Relaxed structures: Pm-3m YZn(111) on Pnma ScAlO3(110)

2 cells of YZn(111) on 1 of ScAlO3(110), with [10-1] along [001]; the film is strained by +2.1% and −2.0% in the plane and +0.1% along its normal. The learned potential PET-MAD placed the film on the substrate, for up to three pairs of terminations. DFT then relaxed up to 6 Å on each side of the interface, with the rest of the substrate held and the rest of the film rigid, and the same atoms of each slab alone.

The interface (18 Al, 54 O, 18 Sc, 12 Y and 12 Zn atoms), relaxed in r2SCAN+rVV10:
114
Lattice="4.9255 0 0 0 8.8816 0 0 0 44.8" pbc="T T F"
O 1.853 6.829 6.705
O 4.201 8.263 7.149
Sc 0.083 6.394 7.199
O 3.869 4.434 7.295
Al 2.651 7.757 7.957
Al 0.103 3.493 8.19
O 1.282 2.21 8.302
Sc 0.035 0.516 8.677
O 0.82 5.021 8.807
O 3.518 6.539 9.016
O 2.977 0.311 9.149
Sc 2.766 4.671 9.113
O 1.039 7.615 9.071
O 3.895 2.799 9.406
Al 2.361 1.868 9.971
Al 0.09 6.303 10.082
O 0.885 0.933 10.614
O 1.83 3.464 10.81
Sc 2.368 8.005 10.834
O 4.013 4.973 11.026
O 1.533 6.104 11.188
O 4.342 7.624 11.281
Sc 4.799 3.058 11.397
O 3.37 1.282 11.572
Al 4.916 0.327 12.15
Al 2.453 4.769 12.107
O 1.522 8.266 12.711
Sc 0.104 6.443 12.904
O 0.585 1.919 13.017
O 3.404 3.487 13.177
O 0.941 4.528 13.222
O 3.048 6.096 13.381
Sc 2.567 1.573 13.494
O 3.984 8.63 13.688
Al 0 3.24 14.255
Al 2.463 7.68 14.255
O 0.941 6.73 14.823
Sc 2.359 4.907 15.016
O 1.878 0.383 15.13
O 3.984 1.951 15.289
O 1.522 2.992 15.334
O 4.34 4.56 15.493
Sc 4.822 0.036 15.607
O 3.404 7.094 15.8
Al 2.463 1.703 16.368
Al 0 6.144 16.368
O 1.522 5.194 16.935
Sc 0.104 3.37 17.129
O 0.585 7.729 17.242
O 3.404 0.415 17.401
O 0.941 1.456 17.447
O 3.048 3.023 17.606
Sc 2.567 7.382 17.719
O 3.984 5.558 17.912
Al 0 0.167 18.48
Al 2.463 4.608 18.48
O 0.941 3.658 19.048
Sc 2.359 1.834 19.241
O 1.878 6.193 19.354
O 3.984 7.76 19.513
O 1.522 8.802 19.559
O 4.34 1.488 19.718
Sc 4.822 5.846 19.831
O 3.404 4.022 20.025
Al 0.01 3.075 20.579
Al 2.462 7.517 20.608
O 1.54 2.123 21.153
Sc 0.105 0.329 21.354
O 0.585 4.665 21.475
O 3.396 6.217 21.616
O 0.911 7.294 21.716
O 3.061 8.821 21.846
Sc 2.575 4.3 21.912
O 4.011 2.47 22.085
Al 2.525 1.524 22.727
Al 4.875 5.978 22.732
O 0.953 0.635 23.296
Sc 2.281 7.675 23.5
O 1.946 3.097 23.551
O 3.897 4.654 23.698
O 1.477 5.754 23.795
Sc 4.917 2.744 23.945
O 4.187 7.271 24.086
O 3.471 1.038 24.252
Al 4.881 0.052 24.801
Al 2.326 4.445 24.753
O 1.371 7.847 25.324
O 0.749 4.025 25.581
Sc 4.899 5.961 25.63
O 3.205 4.864 26.276
Y 2.175 8.625 27.131
Y 4.707 2.945 27.191
Y 2.469 5.215 28.448
Zn 0.027 6.783 28.364
Zn 2.211 2.201 28.616
Y 4.657 0.539 29.597
Zn 4.831 3.645 30.115
Zn 2.179 7.792 30.214
Y 2.28 2.177 31.403
Y 4.696 6.409 31.366
Zn 2.227 5.034 32.266
Zn 4.759 0.565 32.478
Y 4.726 3.496 33.389
Y 2.263 7.937 33.389
Zn 2.265 2.01 34.414
Zn 4.728 6.45 34.414
Y 4.727 0.526 35.4
Y 2.265 4.967 35.4
Zn 4.729 3.49 36.579
Zn 2.266 7.931 36.579
Y 2.266 1.981 37.498
Y 4.729 6.422 37.498
Zn 4.727 0.435 38.145
Zn 2.264 4.876 38.145

The slab of Pnma ScAlO3(110) alone (18 Al, 54 O and 18 Sc atoms), relaxed in r2SCAN+rVV10:
90
Lattice="4.9255 0 0 0 8.8816 0 0 0 33.6" pbc="T T F"
O 1.853 6.829 7.139
Sc 0.083 6.394 7.633
O 4.201 8.263 7.582
O 3.869 4.434 7.729
Al 2.651 7.757 8.391
Al 0.103 3.493 8.624
O 1.282 2.21 8.735
Sc 0.035 0.516 9.111
O 0.82 5.021 9.241
O 3.518 6.539 9.45
Sc 2.766 4.671 9.547
O 1.039 7.615 9.505
O 2.977 0.311 9.583
O 3.895 2.799 9.84
Al 2.361 1.868 10.404
Al 0.09 6.303 10.516
O 0.885 0.933 11.048
O 1.83 3.464 11.243
Sc 2.368 8.005 11.268
O 4.013 4.973 11.46
O 1.533 6.104 11.622
O 4.342 7.624 11.715
Sc 4.799 3.058 11.831
O 3.37 1.282 12.006
Al 2.453 4.769 12.54
Al 4.916 0.327 12.584
O 1.522 8.266 13.145
Sc 0.104 6.443 13.338
O 0.585 1.919 13.451
O 3.404 3.487 13.61
O 0.941 4.528 13.656
O 3.048 6.096 13.815
Sc 2.567 1.573 13.928
O 3.984 8.63 14.121
Al 0 3.24 14.689
Al 2.463 7.68 14.689
O 0.941 6.73 15.257
Sc 2.359 4.907 15.45
O 1.878 0.383 15.563
O 3.984 1.951 15.723
O 1.522 2.992 15.768
O 4.34 4.56 15.927
Sc 4.822 0.036 16.041
O 3.404 7.094 16.234
Al 2.463 1.703 16.802
Al 0 6.144 16.802
O 1.522 5.194 17.369
Sc 0.104 3.37 17.562
O 0.585 7.729 17.676
O 3.404 0.415 17.835
O 0.941 1.456 17.88
O 3.048 3.023 18.039
Sc 2.567 7.382 18.153
O 3.984 5.558 18.346
Al 0 0.167 18.914
Al 2.463 4.608 18.914
O 0.941 3.658 19.482
Sc 2.359 1.834 19.675
O 1.878 6.193 19.788
O 3.984 7.76 19.947
O 1.522 8.802 19.993
O 4.34 1.488 20.152
Sc 4.822 5.846 20.265
O 3.404 4.022 20.458
Al 0.01 3.078 21.02
Al 2.471 7.519 21.064
O 1.558 2.123 21.598
Sc 0.124 0.35 21.774
O 0.585 4.66 21.889
O 3.392 6.184 21.983
O 0.91 7.314 22.143
Sc 2.558 4.278 22.339
O 3.094 8.82 22.363
O 4.046 2.466 22.556
Al 4.835 5.981 23.094
Al 2.568 1.534 23.204
O 1.025 0.608 23.764
O 1.952 3.091 24.018
O 3.888 4.665 24.093
Sc 2.162 7.617 24.057
O 1.41 5.744 24.152
O 4.105 7.257 24.359
Sc 4.894 2.877 24.501
O 3.639 1.179 24.865
Al 4.82 8.784 24.979
Al 2.283 4.528 25.212
O 1.054 7.849 25.867
O 0.73 4.021 26.01
Sc 4.857 5.887 25.986
O 3.076 5.461 26.457

The strained slab of Pm-3m YZn(111) alone (12 Y and 12 Zn atoms), relaxed in r2SCAN+rVV10:
24
Lattice="4.9255 0 0 0 8.8816 0 0 0 24" pbc="T T F"
Y 4.784 3.692 6.591
Y 2.321 8.131 6.589
Zn 2.321 2.189 7.489
Zn 4.784 6.631 7.489
Y 4.785 0.714 8.579
Y 2.322 5.157 8.58
Zn 4.785 3.664 9.59
Zn 2.323 8.104 9.589
Y 2.322 2.164 10.618
Y 4.786 6.605 10.62
Zn 4.785 0.667 11.607
Zn 2.323 5.106 11.607
Y 4.786 3.607 12.649
Y 2.324 8.048 12.649
Zn 2.326 2.122 13.674
Zn 4.788 6.562 13.674
Y 4.788 0.638 14.66
Y 2.325 5.079 14.66
Zn 4.789 3.602 15.839
Zn 2.326 8.042 15.839
Y 2.326 2.093 16.759
Y 4.789 6.534 16.759
Zn 4.787 0.547 17.406
Zn 2.325 4.988 17.406

The interface (18 Al, 54 O, 18 Sc, 12 Y and 12 Zn atoms), relaxed in r2SCAN+rVV10:
114
Lattice="4.9255 0 0 0 8.8816 0 0 0 44.8" pbc="T T F"
O 2.222 8.846 6.607
Sc 2.658 1.879 6.791
O 4.632 1.795 6.953
O 3.269 3.928 7.225
Al 4.838 3.369 7.947
Al 2.444 7.834 7.977
O 1.549 2.369 8.442
O 0.601 4.911 8.58
Sc 0.146 0.689 8.675
O 3.297 6.521 8.784
O 0.899 7.657 8.846
Sc 2.523 4.582 9.001
O 3.107 0.279 9.066
O 4.035 2.71 9.446
Al 4.898 6.27 9.755
Al 2.482 1.861 10.028
O 0.993 0.883 10.534
Sc 2.352 7.919 10.738
O 1.874 3.455 10.785
O 3.973 5.014 10.891
O 1.473 6.071 10.974
O 4.327 7.622 11.129
Sc 4.834 3.153 11.316
O 3.418 1.281 11.508
Al 4.923 0.325 12.036
Al 2.46 4.788 11.98
O 1.522 8.266 12.59
Sc 0.104 6.443 12.784
O 0.585 1.919 12.897
O 3.404 3.487 13.056
O 0.941 4.528 13.101
O 3.048 6.096 13.261
Sc 2.567 1.573 13.374
O 3.984 8.63 13.567
Al 0 3.24 14.135
Al 2.463 7.68 14.135
O 0.941 6.73 14.703
Sc 2.359 4.907 14.896
O 1.878 0.383 15.009
O 3.984 1.951 15.168
O 1.522 2.992 15.214
O 4.34 4.56 15.373
Sc 4.822 0.036 15.486
O 3.404 7.094 15.68
Al 2.463 1.703 16.247
Al 0 6.144 16.247
O 1.522 5.194 16.815
Sc 0.104 3.37 17.008
O 0.585 7.729 17.122
O 3.404 0.415 17.281
O 0.941 1.456 17.326
O 3.048 3.023 17.485
Sc 2.567 7.382 17.599
O 3.984 5.558 17.792
Al 0 0.167 18.36
Al 2.463 4.608 18.36
O 0.941 3.658 18.927
Sc 2.359 1.834 19.12
O 1.878 6.193 19.234
O 3.984 7.76 19.393
O 1.522 8.802 19.438
O 4.34 1.488 19.598
Sc 4.822 5.846 19.711
O 3.404 4.022 19.904
Al 4.924 3.082 20.468
Al 2.465 7.5 20.478
O 1.499 2.112 21.017
Sc 0.105 0.265 21.19
O 0.599 4.662 21.351
O 3.437 6.24 21.515
O 0.956 7.267 21.577
O 3.058 8.834 21.678
Sc 2.573 4.362 21.818
O 3.94 2.492 21.986
Al 2.446 1.533 22.503
Al 0.035 5.979 22.714
O 0.953 0.612 23.096
Sc 2.437 7.639 23.336
O 1.813 3.112 23.492
O 3.995 4.643 23.559
O 1.656 5.725 23.638
Sc 4.741 2.734 23.873
O 4.335 7.315 23.884
O 3.439 0.898 24.053
Al 2.521 4.458 24.617
Al 0.066 8.847 24.551
O 1.632 8.178 25.272
O 3.371 3.167 25.542
O 0.443 1.588 25.567
Sc 2.376 1.303 25.748
Y 1.9 7.084 27.108
Y 4.611 2.915 27.319
Zn 4.302 8.709 28.162
Zn 2.061 4.325 28.318
Y 2.043 1.289 29.376
Y 4.473 5.886 29.382
Zn 2.055 7.307 30.343
Zn 4.488 2.852 30.402
Y 2.013 4.354 31.348
Y 4.493 8.822 31.41
Zn 2.029 1.448 32.379
Zn 4.468 5.849 32.396
Y 4.482 2.93 33.414
Y 2.019 7.371 33.414
Zn 2.021 4.416 34.439
Zn 4.484 8.857 34.439
Y 2.021 1.459 35.425
Y 4.483 5.9 35.425
Zn 4.485 2.936 36.605
Zn 2.022 7.377 36.605
Y 4.485 0.004 37.524
Y 2.022 4.445 37.524
Zn 2.02 1.55 38.171
Zn 4.483 5.991 38.171

The slab of Pnma ScAlO3(110) alone (18 Al, 54 O and 18 Sc atoms), relaxed in r2SCAN+rVV10:
90
Lattice="4.9255 0 0 0 8.8816 0 0 0 33.6" pbc="T T F"
O 2.222 8.846 7.162
Sc 2.658 1.879 7.346
O 4.632 1.795 7.508
O 3.269 3.928 7.78
Al 4.838 3.369 8.502
Al 2.444 7.834 8.532
O 1.549 2.369 8.997
O 0.601 4.911 9.135
Sc 0.146 0.689 9.23
O 3.297 6.521 9.339
O 0.899 7.657 9.401
O 3.107 0.279 9.621
Sc 2.523 4.582 9.556
O 4.035 2.71 10.001
Al 4.898 6.27 10.31
Al 2.482 1.861 10.583
O 0.993 0.883 11.089
O 1.874 3.455 11.34
Sc 2.352 7.919 11.293
O 3.973 5.014 11.446
O 1.473 6.071 11.53
O 4.327 7.622 11.684
Sc 4.834 3.153 11.871
O 3.418 1.281 12.063
Al 2.46 4.788 12.536
Al 4.923 0.325 12.591
O 1.522 8.266 13.146
Sc 0.104 6.443 13.339
O 0.585 1.919 13.452
O 3.404 3.487 13.611
O 0.941 4.528 13.657
O 3.048 6.096 13.816
Sc 2.567 1.573 13.929
O 3.984 8.63 14.122
Al 0 3.24 14.69
Al 2.463 7.68 14.69
O 0.941 6.73 15.258
Sc 2.359 4.907 15.451
O 1.878 0.383 15.564
O 3.984 1.951 15.723
O 1.522 2.992 15.769
O 4.34 4.56 15.928
Sc 4.822 0.036 16.041
O 3.404 7.094 16.235
Al 2.463 1.703 16.802
Al 0 6.144 16.802
O 1.522 5.194 17.37
Sc 0.104 3.37 17.563
O 0.585 7.729 17.677
O 3.404 0.415 17.836
O 0.941 1.456 17.881
O 3.048 3.023 18.041
Sc 2.567 7.382 18.154
O 3.984 5.558 18.347
Al 0 0.167 18.915
Al 2.463 4.608 18.915
O 0.941 3.658 19.482
Sc 2.359 1.834 19.676
O 1.878 6.193 19.789
O 3.984 7.76 19.948
O 1.522 8.802 19.994
O 4.34 1.488 20.153
Sc 4.822 5.846 20.266
O 3.404 4.022 20.459
Al 0.003 3.081 21.017
Al 2.465 7.499 21.071
O 1.509 2.127 21.545
Sc 0.09 0.253 21.737
O 0.599 4.666 21.918
O 3.45 6.217 22.075
O 0.952 7.272 22.16
Sc 2.572 4.362 22.317
O 3.051 8.831 22.264
O 3.936 2.521 22.519
Al 2.446 1.543 23.026
Al 0.024 6.013 23.3
O 0.893 0.696 23.61
O 1.815 3.126 23.977
Sc 2.399 7.703 24.048
O 4.023 4.626 24.2
O 1.625 5.758 24.272
Sc 4.78 2.709 24.388
O 4.327 7.374 24.468
O 3.382 1.029 24.606
Al 0.085 0.032 25.108
Al 2.481 4.448 25.078
O 1.654 8.356 25.818
O 0.295 1.606 26.102
Sc 2.27 1.507 26.269
O 2.703 3.422 26.432

The interface (18 Al, 54 O, 18 Sc, 12 Y and 12 Zn atoms), relaxed in r2SCAN+rVV10:
114
Lattice="4.9255 0 0 0 8.8816 0 0 0 44.8" pbc="T T F"
O 2.222 8.846 6.737
Sc 2.658 1.879 6.92
O 4.632 1.795 7.082
O 3.269 3.928 7.354
Al 4.838 3.369 8.076
Al 2.444 7.834 8.106
O 1.549 2.369 8.571
O 0.601 4.911 8.709
Sc 0.146 0.689 8.804
O 3.297 6.521 8.913
O 0.899 7.657 8.975
Sc 2.523 4.582 9.13
O 3.107 0.279 9.195
O 4.035 2.71 9.575
Al 4.898 6.27 9.884
Al 2.482 1.861 10.157
O 0.993 0.883 10.663
O 1.874 3.455 10.914
Sc 2.352 7.919 10.867
O 3.973 5.014 11.021
O 1.473 6.071 11.104
O 4.327 7.622 11.258
Sc 4.834 3.153 11.445
O 3.418 1.281 11.637
Al 2.46 4.788 12.11
Al 4.923 0.325 12.165
O 1.522 8.266 12.72
Sc 0.104 6.443 12.913
O 0.585 1.919 13.026
O 3.404 3.487 13.185
O 0.941 4.528 13.231
O 3.048 6.096 13.39
Sc 2.567 1.573 13.503
O 3.984 8.63 13.697
Al 0 3.24 14.264
Al 2.463 7.68 14.264
O 0.941 6.73 14.832
Sc 2.359 4.907 15.025
O 1.878 0.383 15.139
O 3.984 1.951 15.298
O 1.522 2.992 15.343
O 4.34 4.56 15.502
Sc 4.822 0.036 15.616
O 3.404 7.094 15.809
Al 2.463 1.703 16.377
Al 0 6.144 16.377
O 1.522 5.194 16.944
Sc 0.104 3.37 17.138
O 0.585 7.729 17.251
O 3.404 0.415 17.41
O 0.941 1.456 17.455
O 3.048 3.023 17.615
Sc 2.567 7.382 17.728
O 3.984 5.558 17.921
Al 0 0.167 18.489
Al 2.463 4.608 18.489
O 0.941 3.658 19.057
Sc 2.359 1.834 19.25
O 1.878 6.193 19.363
O 3.984 7.76 19.522
O 1.522 8.802 19.568
O 4.34 1.488 19.727
Sc 4.822 5.846 19.84
O 3.404 4.022 20.034
Al 4.922 3.082 20.601
Al 2.466 7.501 20.6
O 1.507 2.119 21.157
Sc 0.107 0.267 21.325
O 0.593 4.654 21.479
O 3.439 6.229 21.631
O 0.954 7.27 21.687
O 3.058 8.833 21.808
Sc 2.567 4.357 21.953
O 3.953 2.496 22.135
Al 2.456 1.532 22.64
Al 0.028 5.97 22.823
O 0.961 0.606 23.237
Sc 2.42 7.622 23.446
O 1.838 3.096 23.668
O 4.003 4.633 23.722
O 1.661 5.713 23.686
Sc 4.76 2.74 24.042
O 4.326 7.307 23.97
O 3.449 0.92 24.182
Al 2.503 4.492 24.746
Al 0.044 8.824 24.679
O 1.604 8.13 25.392
O 0.476 1.565 25.716
O 3.432 3.15 25.809
Sc 2.403 1.25 25.877
Zn 2.36 4.297 27.238
Y 1.673 6.99 27.215
Zn 4.119 8.546 27.521
Y 4.74 2.698 27.611
Zn 2.27 1.025 28.896
Zn 4.155 5.808 28.868
Y 2.18 3.965 30.058
Y 4.794 8.535 30.154
Zn 2.353 6.944 30.762
Zn 4.67 2.576 31.049
Y 4.69 5.512 32.041
Y 2.232 1.061 32.114
Zn 2.228 4.007 33.078
Zn 4.691 8.448 33.078
Y 4.691 2.519 34.082
Y 2.228 6.96 34.082
Zn 2.232 1.038 35.128
Zn 4.694 5.479 35.128
Y 2.234 3.991 36.151
Y 4.697 8.431 36.151
Zn 4.696 2.493 37.2
Zn 2.233 6.933 37.2
Y 2.234 1.022 38.083
Y 4.697 5.463 38.083

The strained slab of Pm-3m YZn(111) alone (12 Y and 12 Zn atoms), relaxed in r2SCAN+rVV10:
24
Lattice="4.9255 0 0 0 8.8816 0 0 0 24" pbc="T T F"
Zn 2.229 4.264 6.557
Zn 4.692 8.705 6.557
Y 4.691 2.721 7.287
Y 2.229 7.162 7.287
Zn 2.229 1.203 8.12
Zn 4.692 5.644 8.12
Y 2.229 4.176 9.345
Y 4.692 8.617 9.345
Zn 4.692 2.697 10.345
Zn 2.23 7.138 10.345
Y 2.23 1.206 11.37
Y 4.693 5.647 11.37
Zn 2.231 4.145 12.392
Zn 4.693 8.585 12.392
Y 4.693 2.657 13.396
Y 2.23 7.098 13.396
Zn 2.234 1.176 14.442
Zn 4.697 5.617 14.442
Y 2.236 4.128 15.466
Y 4.699 8.569 15.466
Zn 4.697 2.63 16.515
Zn 2.235 7.071 16.515
Y 2.236 1.159 17.398
Y 4.699 5.6 17.398
